Relaxed surfaces of BaLa3Cu4O12 (Im-3)

Miller indices refer to the conventional cell with roughly a = 7.7 Å. A slab's termination, or an adsorbate's site, needn't be the most stable one. Unless it was free, the lattice is the bulk crystal's, which may come from another functional.

A (110) slab (4 Ba, 16 Cu, 12 La and 48 O atoms), relaxed in r2SCAN with the first 32 atoms held:
80
Lattice="7.7304 0 0 0 10.9324 0 0 0 26.6114" pbc="T T F"
O 0 5.345 11.899
O 3.865 10.811 11.899
Cu 1.933 0 11.979
Cu 5.798 0 11.979
La 0 2.733 11.979
La 3.865 2.733 11.979
Cu 1.933 5.466 11.979
Cu 5.798 5.466 11.979
La 0 8.199 11.979
La 3.865 8.199 11.979
O 0 0.121 12.059
O 3.865 5.587 12.059
O 1.962 1.467 13.245
O 5.769 1.467 13.245
O 1.903 6.933 13.245
O 5.827 6.933 13.245
O 2.075 4.12 13.366
O 5.656 4.12 13.366
O 1.791 9.586 13.366
O 5.94 9.586 13.366
O 0 2.653 14.591
O 3.865 8.12 14.591
La 0 0 14.712
Ba 3.865 0 14.712
Cu 1.933 2.733 14.712
Cu 5.798 2.733 14.712
Ba 0 5.466 14.712
La 3.865 5.466 14.712
Cu 1.933 8.199 14.712
Cu 5.798 8.199 14.712
O 3.865 2.813 14.833
O 0 8.279 14.833
O 1.762 4.183 8.155
O 5.968 4.183 8.155
O 2.103 9.649 8.155
O 5.628 9.649 8.155
Ba 3.865 5.387 9.062
Ba 0 10.853 9.062
O 3.865 2.548 9.201
O 0 8.014 9.201
Cu 1.93 2.783 9.267
Cu 5.801 2.782 9.267
La 0 5.306 9.339
Cu 1.936 8.249 9.267
Cu 5.795 8.249 9.267
La 3.865 10.772 9.339
O 0 2.689 9.486
O 3.865 8.155 9.486
O 2.061 1.301 10.457
O 5.67 1.301 10.457
O 1.805 6.768 10.457
O 5.926 6.767 10.457
O 1.976 4.007 10.795
O 5.754 4.006 10.795
O 1.889 9.473 10.795
O 5.841 9.473 10.795
O 1.801 1.316 15.935
O 5.929 1.316 15.935
O 2.064 6.782 15.935
O 5.666 6.782 15.935
O 1.915 3.966 16.417
O 5.815 3.966 16.417
O 1.95 9.432 16.417
O 5.781 9.432 16.417
La 0 2.58 17.375
La 3.865 2.584 17.392
O 3.865 5.35 17.399
La 0 8.05 17.392
La 3.865 8.047 17.375
O 0 10.816 17.399
Cu 1.936 0.073 17.481
Cu 5.795 0.073 17.481
O 0 5.439 17.493
Cu 1.929 5.539 17.481
Cu 5.801 5.539 17.481
O 3.865 10.905 17.493
O 1.919 1.612 18.475
O 5.811 1.612 18.475
O 1.946 7.078 18.475
O 5.784 7.078 18.475

A (100) slab (4 Ba, 16 Cu, 12 La and 48 O atoms), relaxed in r2SCAN with the first 30 atoms held:
80
Lattice="7.7304 0 0 0 7.7304 0 0 0 31.1479" pbc="T T F"
O 1.903 0 11.936
O 5.827 0 11.936
La 0 0 13.727
La 3.865 0 13.727
O 1.791 1.962 13.727
O 5.94 1.962 13.727
La 0 3.865 13.727
Ba 3.865 3.865 13.727
O 1.791 5.769 13.727
O 5.94 5.769 13.727
O 1.903 0 15.518
O 5.827 0 15.518
O 3.865 1.791 15.63
O 3.865 5.94 15.63
Cu 1.933 1.933 15.66
Cu 5.798 1.933 15.66
O 0 2.075 15.689
O 0 5.656 15.689
Cu 1.933 5.798 15.66
Cu 5.798 5.798 15.66
O 1.962 3.865 15.801
O 5.769 3.865 15.801
Ba 0 0 17.592
La 3.865 0 17.592
O 2.075 1.903 17.592
O 5.656 1.903 17.592
La 0 3.865 17.592
La 3.865 3.865 17.592
O 2.075 5.827 17.592
O 5.656 5.827 17.592
O 3.866 1.648 7.923
Cu 1.964 2.049 7.929
Cu 5.767 2.048 7.931
Cu 1.964 5.682 7.931
Cu 5.767 5.681 7.929
O 3.864 6.082 7.923
O 0 1.934 7.993
O 0 5.796 7.993
O 2.028 3.865 8.182
O 5.702 3.866 8.182
La 0 3.865 9.786
Ba 0 0 9.871
O 2.066 1.821 9.867
O 5.665 1.821 9.867
La 3.865 3.865 9.872
O 2.065 5.909 9.867
O 5.665 5.909 9.867
La 3.865 0 9.97
O 1.962 3.865 11.615
O 5.768 3.865 11.615
O 3.865 1.8 11.836
Cu 1.925 1.933 11.794
Cu 5.805 1.934 11.793
O 0 2.085 11.756
O 0 5.645 11.756
Cu 1.925 5.796 11.793
Cu 5.806 5.797 11.794
O 3.865 5.93 11.836
Cu 5.787 1.921 19.528
O 7.713 2.059 19.504
O 5.769 3.841 19.525
O 1.962 3.889 19.525
O 0.018 5.671 19.504
Cu 1.943 5.809 19.528
Cu 1.925 1.939 19.6
Cu 5.805 5.791 19.6
O 5.827 0.014 19.724
O 3.869 1.818 19.701
O 3.862 5.913 19.701
O 1.903 7.716 19.724
La 0 3.865 21.186
La 3.865 0 21.313
La 0 0 21.363
Ba 3.865 3.865 21.528
O 1.723 2.012 21.588
O 6.007 5.718 21.588
O 6.012 2.078 21.729
O 1.718 5.652 21.729
O 5.772 0.939 22.607
O 1.958 6.792 22.607

A (201) slab (6 Ba, 24 Cu, 18 La and 72 O atoms, net moment 0.2 μB), relaxed in r2SCAN with the first 60 atoms held:
120
Lattice="7.7304 0 0 0 17.2856 0 0 0 28.6747" pbc="T T F"
O 0 7.741 12.055
O 1.903 12.227 12.132
O 5.827 12.227 12.132
O 3.865 16.332 12.081
Cu 1.933 7.779 12.195
Cu 5.798 7.779 12.195
Cu 1.933 16.421 12.195
Cu 5.798 16.421 12.195
O 1.962 3.33 12.259
O 5.769 3.33 12.259
O 3.865 7.816 12.335
O 0 16.511 12.309
O 1.791 6.037 13.034
O 5.94 6.037 13.034
La 0 1.729 13.06
La 3.865 1.729 13.06
Ba 0 10.371 13.06
La 3.865 10.371 13.06
O 1.791 14.706 13.086
O 5.94 14.706 13.086
O 0 4.232 13.81
O 3.865 12.927 13.784
O 1.962 0.127 13.86
O 5.769 0.127 13.86
Cu 1.933 4.321 13.924
Cu 5.798 4.321 13.924
Cu 1.933 12.964 13.924
Cu 5.798 12.964 13.924
O 3.865 4.411 14.038
O 1.903 8.516 13.987
O 5.827 8.516 13.987
O 0 13.002 14.064
O 2.075 2.606 14.814
O 5.656 2.606 14.814
La 0 6.914 14.788
La 3.865 6.914 14.788
O 2.075 11.223 14.762
O 5.656 11.223 14.762
La 0 15.557 14.788
Ba 3.865 15.557 14.788
O 0 0.827 15.512
O 3.865 9.418 15.539
O 1.903 5.313 15.589
O 5.827 5.313 15.589
Cu 1.933 0.864 15.652
Cu 5.798 0.864 15.652
Cu 1.933 9.507 15.652
Cu 5.798 9.507 15.652
O 1.962 13.702 15.716
O 5.769 13.702 15.716
O 3.865 0.902 15.792
O 0 9.597 15.766
Ba 0 3.457 16.517
La 3.865 3.457 16.517
O 1.791 7.792 16.543
O 5.94 7.792 16.543
La 0 12.1 16.517
La 3.865 12.1 16.517
O 1.791 16.408 16.491
O 5.94 16.408 16.491
O 2.037 16.154 8.128
O 5.694 16.155 8.127
Cu 1.943 14.448 8.713
Cu 5.788 14.449 8.713
O 0.001 14.509 8.903
O 3.866 14.541 8.946
Ba 0 17.168 9.46
O 2.001 12.889 9.7
O 5.732 12.891 9.702
La 3.865 16.957 9.686
O 1.758 4.326 9.876
O 5.973 4.326 9.876
O 3.866 2.436 10.348
O 0 11.308 10.45
Cu 1.934 2.624 10.458
Cu 5.797 2.624 10.458
Cu 1.916 11.135 10.46
Cu 5.815 11.135 10.46
O 3.865 11.25 10.644
O 1.94 15.487 10.565
O 5.791 15.487 10.564
O 0 2.456 10.653
O 2.074 0.851 11.135
O 5.656 0.851 11.135
Ba 3.865 5.158 11.117
La 0 13.72 11.211
La 0 4.968 11.349
La 3.865 13.673 11.262
O 2.067 9.553 11.454
O 5.664 9.553 11.455
O 0 14.458 17.346
O 0 6.072 17.419
Cu 1.934 6.083 17.38
O 3.865 6.097 17.354
Cu 5.797 6.083 17.38
O 1.933 10.609 17.416
O 5.797 10.609 17.416
O 3.865 14.435 17.445
Cu 1.942 14.683 17.429
Cu 5.788 14.683 17.429
O 1.924 1.465 17.75
O 5.807 1.465 17.751
La 0 8.447 18.048
O 2.047 4.359 18.089
O 5.684 4.359 18.089
La 3.865 17.124 18.13
Ba 3.865 8.657 18.226
La 0 17.121 18.161
O 1.938 15.794 18.902
O 5.792 15.794 18.902
O 3.865 2.592 19.047
O 0.001 2.589 19.185
Cu 1.932 2.641 19.211
Cu 5.799 2.641 19.212
O 1.79 6.959 19.182
O 5.94 6.96 19.182
La 0 4.986 19.769
La 3.866 4.994 19.773
O 1.958 3.897 20.606
O 5.774 3.897 20.606

A (111) slab (6 Ba, 24 Cu, 18 La and 72 O atoms, net moment 6.5 μB), relaxed in r2SCAN with the first 53 atoms held:
120
Lattice="10.9324 0 0 5.4662 9.4677 0 0 0 29.1557" pbc="T T F"
O 2.813 0.07 12.329
O 9.465 2.401 12.329
O 4.12 6.997 12.329
Ba 0 0 12.428
La 5.466 0 12.428
O 6.812 2.239 12.363
O 3.999 2.449 12.363
La 2.733 4.734 12.428
La 8.199 4.734 12.428
O 5.587 4.78 12.363
O 12.278 2.471 12.527
O 10.811 4.688 12.493
O 12.399 7.019 12.493
O 6.933 7.067 12.527
O 9.586 7.229 12.493
O 13.586 9.398 12.527
Cu 2.733 1.578 13.544
Cu 8.199 1.578 13.544
Cu 5.466 6.312 13.544
Cu 10.932 6.312 13.544
O 4.12 0.685 14.561
O 8.279 3.226 14.561
O 12.278 5.395 14.595
O 3.999 5.557 14.561
O 9.465 5.605 14.595
O 11.053 7.936 14.595
O 1.467 0.707 14.725
O 9.586 0.917 14.725
Ba 5.466 3.156 14.66
La 10.932 3.156 14.66
O 5.345 7.844 14.725
La 8.199 7.89 14.66
La 13.666 7.89 14.66
O 6.933 0.755 14.759
O 2.653 3.086 14.759
O 6.812 5.627 14.759
Cu 0 0 15.776
Cu 5.466 0 15.776
Cu 2.733 4.734 15.776
Cu 8.199 4.734 15.776
O 11.053 1.624 16.826
O 9.586 3.841 16.793
O 13.745 6.382 16.793
O 6.812 8.551 16.826
O 9.465 8.713 16.793
O 14.932 8.761 16.826
La 2.733 1.578 16.891
La 8.199 1.578 16.891
La 5.466 6.312 16.891
Ba 10.932 6.312 16.891
O 5.345 1.532 16.957
O 6.933 3.863 16.957
O 4.12 4.073 16.957
O 12.398 5.175 7.907
O 9.215 5.611 7.907
O 11.184 8.15 7.907
Ba 5.466 3.156 7.964
O 1.45 0.723 8.085
O 9.581 0.894 8.085
La 11.294 3.018 8.108
La 7.899 7.645 8.108
O 5.368 7.85 8.085
La 13.604 8.272 8.108
O 6.891 0.936 8.238
O 2.832 3.032 8.238
O 6.676 5.499 8.238
Cu 0 0 9.04
Cu 5.472 0.06 9.029
Cu 2.782 4.698 9.029
Cu 8.144 4.709 9.029
O 9.597 3.756 9.768
O 13.814 6.433 9.768
O 9.387 8.746 9.768
Ba 10.932 6.312 9.938
O 11.052 1.589 10.149
O 6.783 8.569 10.149
O 14.962 8.777 10.149
O 5.163 1.511 10.175
O 7.042 3.715 10.175
O 4.194 4.241 10.175
La 2.698 1.521 10.262
La 8.267 1.576 10.262
La 5.434 6.371 10.262
O 12.318 3.866 10.357
O 8.121 6.335 10.357
O 12.358 8.735 10.357
Cu 5.466 3.156 11.283
Cu 10.916 3.156 11.332
Cu 8.207 7.904 11.332
Cu 13.674 7.876 11.332
O 12.411 3.941 17.054
O 8.14 6.217 17.054
O 12.246 8.778 17.054
Cu 5.466 3.156 17.997
Cu 10.953 3.14 18.085
Cu 8.175 7.88 18.085
Cu 13.669 7.916 18.085
O 2.699 0.113 18.916
O 9.485 2.281 18.916
O 4.214 7.074 18.916
La 5.403 0.139 19.016
O 6.796 2.3 19.001
O 4.06 2.432 19.001
La 8.111 4.609 19.016
La 2.885 4.72 19.016
O 5.542 4.736 19.001
Ba 0 0 19.158
O 10.613 4.678 19.297
O 12.507 6.852 19.297
O 9.677 7.405 19.297
O 8.003 0.035 19.363
O 1.495 2.52 19.363
O 6.901 6.913 19.363
Cu 10.932 6.312 19.936
Cu 2.809 1.547 20.165
Cu 8.188 1.659 20.165
Cu 5.401 6.262 20.165
O 4.069 0.81 21.163
O 8.197 3.119 21.163
O 4.133 5.539 21.163
